Relaxed structures: I4/mmm ZrAl3(001) on Pnma SrZrO3(010)

2 cells of ZrAl3(001) on 1 of SrZrO3(010), with [110] along [001]; the film is strained by +3.1% and +2.4% in the plane and −1.6% along its normal. The learned potential PET-MAD placed the film on the substrate, for up to three pairs of terminations. DFT then relaxed up to 6 Å on each side of the interface, with the rest of the substrate held and the rest of the film rigid, and the same atoms of each slab alone.

The interface (24 Al, 30 O, 10 Sr and 18 Zr atoms), relaxed in r2SCAN+rVV10:
82
Lattice="5.782 0 0 0 5.8258 0 0 0 50.4" pbc="T T F"
O 3.272 2.736 7.486
O 5.402 5.648 7.485
Sr 3.007 0.238 7.63
Sr 5.671 3.154 7.634
O 1.163 1.737 9.232
O 1.73 4.651 9.231
Zr 0.014 0.02 9.486
Zr 2.879 2.931 9.486
O 4.058 1.171 9.787
O 4.616 4.085 9.788
O 0.414 0.118 11.582
Sr 5.761 2.729 11.597
O 2.478 3.032 11.583
Sr 2.914 5.641 11.596
O 4.118 1.238 13.308
O 4.555 4.151 13.308
Zr 0 0 13.621
Zr 2.891 2.913 13.621
O 1.227 1.675 13.934
O 1.664 4.588 13.934
Sr 2.855 0.178 15.672
O 3.312 2.806 15.672
Sr 0.036 3.091 15.672
O 5.361 5.718 15.672
O 1.227 1.675 17.409
O 1.664 4.588 17.409
Zr 0 0 17.722
Zr 2.891 2.913 17.722
O 4.118 1.238 18.035
O 4.555 4.151 18.035
O 0.42 0.107 19.773
Sr 5.746 2.735 19.773
O 2.47 3.02 19.773
Sr 2.927 5.648 19.773
O 4.126 1.239 21.494
O 4.597 4.125 21.61
Zr 2.873 2.901 21.811
Zr 0.033 5.802 21.814
O 1.208 1.71 22.085
O 1.739 4.651 22.067
Sr 2.93 0.148 23.885
O 5.42 0.128 23.865
O 3.23 2.734 23.87
Sr 5.714 2.85 23.899
O 1.452 4.383 25.187
Zr 2.823 3.015 25.883
Zr 0.067 5.752 25.881
O 4.356 1.479 26.033
O 1.457 1.459 26.067
O 4.339 4.379 26.195
Al 4.348 1.472 27.94
Zr 1.46 1.464 28.418
Zr 4.343 4.385 28.44
Al 1.452 4.377 28.541
Al 0.001 0.025 30.431
Al 2.924 0.041 30.423
Al 2.908 2.907 30.431
Al 5.767 2.89 30.418
Zr 1.454 1.465 32.437
Zr 4.346 4.377 32.434
Al 4.345 1.464 32.621
Al 1.455 4.378 32.561
Al 0.011 0.009 34.667
Al 2.899 0.007 34.669
Al 0.008 2.92 34.669
Al 2.902 2.922 34.667
Al 1.452 1.465 36.761
Al 4.343 4.378 36.761
Zr 4.343 1.464 36.901
Zr 1.452 4.377 36.901
Al 0.003 0.008 38.88
Al 2.894 0.009 38.88
Al 0.003 2.922 38.88
Al 2.894 2.92 38.88
Zr 4.34 1.464 40.883
Zr 1.449 4.377 40.883
Al 1.446 1.465 40.991
Al 4.337 4.378 40.991
Al 0.003 0.012 43.028
Al 2.896 0.007 43.026
Al 0.005 2.92 43.026
Al 2.894 2.925 43.028

The strained slab of I4/mmm ZrAl3(001) alone (24 Al and 8 Zr atoms), relaxed in r2SCAN+rVV10:
32
Lattice="5.782 0 0 0 5.8258 0 0 0 28" pbc="T T F"
Al 4.348 1.458 6.635
Al 1.456 4.371 6.636
Zr 1.457 1.458 6.821
Zr 4.348 4.371 6.821
Al 0.011 0.002 8.742
Al 2.901 0.001 8.742
Al 0.011 2.913 8.742
Al 2.902 2.914 8.742
Zr 1.456 1.458 10.751
Zr 4.348 4.371 10.751
Al 4.348 1.458 10.9
Al 1.457 4.371 10.9
Al 0.015 0.002 12.986
Al 2.902 0 12.988
Al 0.011 2.913 12.988
Al 2.905 2.915 12.986
Al 1.456 1.458 15.08
Al 4.346 4.371 15.08
Zr 4.346 1.457 15.22
Zr 1.456 4.37 15.22
Al 0.007 0.001 17.199
Al 2.898 0.002 17.199
Al 0.007 2.915 17.199
Al 2.898 2.913 17.199
Zr 4.344 1.457 19.202
Zr 1.453 4.37 19.202
Al 1.45 1.458 19.31
Al 4.341 4.37 19.31
Al 0.007 0.005 21.347
Al 2.899 0 21.345
Al 0.008 2.913 21.345
Al 2.898 2.918 21.347

The interface (24 Al, 30 O, 10 Sr and 18 Zr atoms), relaxed in r2SCAN+rVV10:
82
Lattice="5.782 0 0 0 5.8258 0 0 0 50.4" pbc="T T F"
O 4.484 4.22 7.348
O 4.189 1.306 7.354
Zr 5.714 0.023 7.626
Zr 2.957 2.938 7.626
O 1.35 1.535 7.849
O 1.542 4.449 7.851
Sr 2.829 0.134 9.47
Sr 0.061 3.045 9.468
O 3.302 2.832 9.58
O 5.373 5.742 9.579
O 1.225 1.672 11.306
O 1.665 4.585 11.307
Zr 2.884 2.901 11.638
Zr 0.005 5.813 11.638
O 4.118 1.238 11.937
O 4.555 4.151 11.937
O 0.42 0.107 13.675
Sr 5.746 2.735 13.675
O 2.47 3.02 13.675
Sr 2.927 5.648 13.675
O 4.118 1.238 15.412
O 4.555 4.151 15.412
Zr 0 0 15.725
Zr 2.891 2.913 15.725
O 1.227 1.675 16.038
O 1.664 4.588 16.038
Sr 2.855 0.178 17.776
O 3.312 2.806 17.776
Sr 0.036 3.091 17.776
O 5.361 5.718 17.776
O 1.227 1.675 19.514
O 1.664 4.588 19.514
Zr 0 0 19.827
Zr 2.891 2.913 19.827
O 4.118 1.238 20.14
O 4.555 4.151 20.14
O 0.4 0.099 21.872
Sr 5.757 2.744 21.861
O 2.491 3.013 21.872
Sr 2.916 5.657 21.861
O 4.155 1.276 23.664
O 4.519 4.189 23.665
Zr 0.019 0.004 23.945
Zr 2.873 2.917 23.945
O 1.255 1.65 24.137
O 1.637 4.563 24.138
Sr 2.958 0.125 25.724
Sr 5.716 3.036 25.723
O 3.145 2.841 26.036
O 5.53 5.756 26.036
Zr 2.926 2.888 28.238
Zr 5.749 5.801 28.238
Al 0.037 2.883 28.711
Al 2.857 5.796 28.711
Al 1.45 1.434 30.485
Al 4.336 1.433 30.468
Al 1.444 4.347 30.485
Al 4.339 4.346 30.468
Zr 2.897 2.893 32.511
Zr 5.778 5.806 32.511
Al 0.003 2.893 32.66
Al 2.89 5.806 32.66
Al 1.449 1.439 34.738
Al 4.337 1.437 34.74
Al 1.446 4.35 34.74
Al 4.34 4.352 34.738
Al 2.89 2.895 36.832
Al 5.781 5.808 36.832
Zr 5.781 2.894 36.973
Zr 2.89 5.807 36.973
Al 1.441 1.438 38.952
Al 4.332 1.439 38.952
Al 1.441 4.352 38.952
Al 4.332 4.351 38.952
Zr 5.778 2.894 40.955
Zr 2.887 5.807 40.955
Al 2.885 2.895 41.062
Al 5.776 5.808 41.062
Al 1.441 1.442 43.1
Al 4.334 1.437 43.097
Al 1.443 4.35 43.097
Al 4.332 4.355 43.1

The interface (24 Al, 30 O, 10 Sr and 18 Zr atoms), relaxed in r2SCAN+rVV10:
82
Lattice="5.782 0 0 0 5.8258 0 0 0 50.4" pbc="T T F"
O 3.272 2.736 7.453
O 5.402 5.648 7.452
Sr 3.007 0.238 7.597
Sr 5.671 3.154 7.601
O 1.163 1.737 9.2
O 1.73 4.651 9.198
Zr 0.014 0.02 9.453
Zr 2.879 2.931 9.453
O 4.058 1.171 9.754
O 4.616 4.085 9.755
O 0.414 0.118 11.55
O 2.478 3.032 11.55
Sr 5.761 2.729 11.564
Sr 2.914 5.641 11.563
O 4.118 1.238 13.275
O 4.555 4.151 13.275
Zr 0 0 13.588
Zr 2.891 2.913 13.588
O 1.227 1.675 13.901
O 1.664 4.588 13.901
Sr 2.855 0.178 15.639
O 3.312 2.806 15.639
Sr 0.036 3.091 15.639
O 5.361 5.718 15.639
O 1.227 1.675 17.377
O 1.664 4.588 17.377
Zr 0 0 17.689
Zr 2.891 2.913 17.689
O 4.118 1.238 18.002
O 4.555 4.151 18.002
O 0.42 0.107 19.74
Sr 5.746 2.735 19.74
O 2.47 3.02 19.74
Sr 2.927 5.648 19.74
O 4.137 1.252 21.461
O 4.536 4.165 21.461
Zr 2.894 2.905 21.785
Zr 5.779 5.818 21.785
O 1.256 1.642 22.093
O 1.634 4.555 22.093
Sr 2.862 0.139 23.792
O 3.379 2.828 23.843
Sr 0.03 3.052 23.792
O 5.295 5.741 23.843
O 1.384 1.532 25.288
O 1.508 4.445 25.288
Zr 0.089 0.039 25.838
Zr 2.803 2.951 25.838
O 4.3 1.431 26.298
O 4.372 4.347 26.298
Al 4.318 1.451 28.173
Al 4.356 4.363 28.173
Al 1.441 1.467 28.377
Al 1.452 4.378 28.377
Al 0.026 0 30.344
Al 2.866 2.914 30.343
Zr 2.923 0 30.376
Zr 5.751 2.913 30.376
Al 1.446 1.457 32.419
Al 4.337 1.456 32.411
Al 1.446 4.37 32.419
Al 4.337 4.369 32.411
Zr 2.892 0 34.411
Zr 0.001 2.913 34.411
Al 0.001 0.001 34.549
Al 2.892 2.914 34.549
Al 1.447 1.458 36.645
Al 4.341 1.46 36.643
Al 1.45 4.372 36.643
Al 4.338 4.37 36.645
Al 2.894 0.002 38.689
Al 0.003 2.915 38.689
Zr 0.003 0 38.872
Zr 2.894 2.913 38.872
Al 1.446 1.46 40.862
Al 4.338 1.462 40.862
Al 1.447 4.375 40.862
Al 4.336 4.372 40.862
Zr 5.779 0.001 42.789
Zr 2.888 2.914 42.789
Al 2.886 0.005 42.978
Al 5.777 2.917 42.978

The strained slab of I4/mmm ZrAl3(001) alone (24 Al and 8 Zr atoms), relaxed in r2SCAN+rVV10:
32
Lattice="5.782 0 0 0 5.8258 0 0 0 28" pbc="T T F"
Al 1.45 1.445 6.656
Al 4.341 1.445 6.656
Al 1.45 4.358 6.656
Al 4.341 4.358 6.656
Al 2.896 2.902 8.7
Al 0.005 5.815 8.699
Zr 0.005 2.902 8.754
Zr 2.896 5.814 8.753
Al 1.451 1.445 10.787
Al 4.341 1.445 10.787
Al 1.451 4.358 10.787
Al 4.342 4.358 10.787
Zr 0.006 2.901 12.781
Zr 2.897 5.814 12.781
Al 2.896 2.902 12.919
Al 0.005 5.815 12.919
Al 1.451 1.445 15.015
Al 4.345 1.447 15.013
Al 1.454 4.36 15.013
Al 4.342 4.358 15.015
Al 0.007 2.903 17.059
Al 2.898 5.816 17.059
Zr 2.899 2.901 17.242
Zr 0.008 5.813 17.242
Al 1.45 1.447 19.232
Al 4.343 1.45 19.232
Al 1.452 4.363 19.232
Al 4.341 4.36 19.232
Zr 2.892 2.902 21.159
Zr 0.001 5.815 21.159
Al 0 2.905 21.348
Al 2.891 5.818 21.348
